Relaxed structures: AgNbO3/NaTa0.5Sb0.5O3 on Ba0.5Pb0.5TiO3(001)

Each layer is strained to the substrate's lattice, and an alloy is one ordered cell. In a superlattice, the layers' middles were held while the interfaces relaxed.

Bulk AgNbO3, strained in its (001) plane, started from a⁻a⁻c⁺ tilts (AgNbO3), relaxed in r2SCAN:
{"group": "Pnma", "cell": {"a": 5.606, "b": 7.808, "c": 5.606}, "sites": [["Ag", "4c", 0.0053, 0.75, 0.4975], ["Nb", "4a", 0, 0, 0], ["O", "4c", 0.006, 0.25, 0.066], ["O", "8d", 0.2319, 0.0331, 0.7315]]}

A superlattice of the two layers (11 Ag, 13 Na, 11 Nb, 72 O, 7 Sb and 6 Ta atoms), relaxed in r2SCAN:
120
Lattice="5.606 0 0 0 5.606 0 -0.0079 0.3463 46.4209" pbc="T T T"
Nb 0.025 0.013 0.015
Sb 2.804 2.81 0.02
O 4.064 1.262 0.248
O 4.333 4.064 0.272
Ag 0.017 2.814 1.919
O 0.351 0.037 1.963
Ag 2.839 0.048 1.954
O 2.402 2.8 1.951
O 4.383 1.631 3.664
O 4.035 4.441 3.666
Nb 0.202 0.031 3.945
Nb 3.001 2.884 3.872
O 1.582 1.285 4.172
O 1.231 4.077 4.153
Ag 2.85 0.105 5.896
O 5.247 0.102 5.86
Ag 0.032 2.866 5.868
O 3.152 2.898 5.851
O 1.281 1.645 7.559
O 1.522 4.448 7.559
Nb 0 0.126 7.811
Nb 2.803 2.929 7.811
O 4.084 1.41 8.063
O 4.325 4.213 8.063
O 0.364 0.157 9.764
Ag 2.81 0.157 9.764
O 2.439 2.96 9.764
Ag 5.599 2.96 9.764
O 4.325 1.708 11.464
O 4.084 4.511 11.464
Nb 0 0.189 11.716
Nb 2.803 2.992 11.716
O 1.522 1.473 11.968
O 1.281 4.276 11.968
Ag 2.796 0.22 13.669
O 5.242 0.22 13.669
Ag 0.007 3.023 13.669
O 3.167 3.023 13.669
O 1.228 1.836 15.389
O 1.56 4.613 15.357
Nb 0.182 0.274 15.588
Nb 2.988 3.03 15.654
O 4.026 1.472 15.874
O 4.369 4.291 15.868
O 0.344 0.26 17.564
Ag 2.775 0.251 17.554
Ag 0.016 3.144 17.606
O 2.452 3.122 17.58
O 4.376 1.92 19.274
O 4.009 4.733 19.303
Nb 5.416 0.356 19.491
Nb 2.608 3.101 19.552
O 1.582 1.55 19.763
O 1.249 4.388 19.802
Na 2.713 0.269 21.461
O 5.239 0.366 21.455
Ag 5.588 3.15 21.504
O 3.205 3.17 21.466
O 1.356 1.798 23.109
O 1.463 4.623 23.131
Ta 5.59 0.344 23.393
Sb 2.799 3.147 23.391
O 4.143 1.696 23.688
O 4.246 4.517 23.687
Na 2.831 0.292 25.322
O 0.403 0.389 25.321
Na 5.562 3.089 25.321
O 2.392 3.179 25.306
O 4.279 4.473 26.949
O 4.118 1.673 26.953
Sb -0.005 0.35 27.234
Ta 2.799 3.152 27.233
O 1.317 1.833 27.517
O 1.479 4.632 27.514
O 5.193 0.312 29.147
Na 2.758 0.414 29.153
O 3.209 3.119 29.158
Na 0.038 3.218 29.155
O 1.319 1.823 30.788
O 1.476 4.629 30.789
Ta -0.003 0.346 31.073
Sb 2.8 3.149 31.073
O 4.124 1.669 31.356
O 4.281 4.475 31.358
Na 2.841 0.28 32.991
O 0.407 0.379 32.997
Na 5.56 3.083 32.992
O 2.389 3.182 32.986
O 4.121 1.672 34.625
O 4.278 4.472 34.627
Sb -0.004 0.346 34.91
Ta 2.799 3.149 34.91
O 1.32 1.826 35.193
O 1.477 4.626 35.195
O 5.19 0.313 36.823
Na 2.756 0.412 36.829
O 3.209 3.116 36.834
Na 0.037 3.215 36.828
O 1.315 1.826 38.465
O 1.476 4.632 38.468
Ta -0.006 0.346 38.749
Sb 2.798 3.149 38.749
O 4.12 1.667 39.03
O 4.282 4.473 39.032
O 0.399 0.383 40.674
Na 5.561 3.078 40.671
O 2.393 3.184 40.664
Na 2.837 5.883 40.672
O 4.102 1.655 42.315
O 4.294 4.454 42.315
Sb -0.004 0.348 42.59
Ta 2.796 3.151 42.592
O 1.3 1.845 42.868
O 1.495 4.645 42.867
Na 2.777 0.434 44.511
O 3.188 3.107 44.519
Na 0.021 3.252 44.508
O 5.208 5.901 44.507
O 1.279 1.853 46.134
O 1.505 4.655 46.145
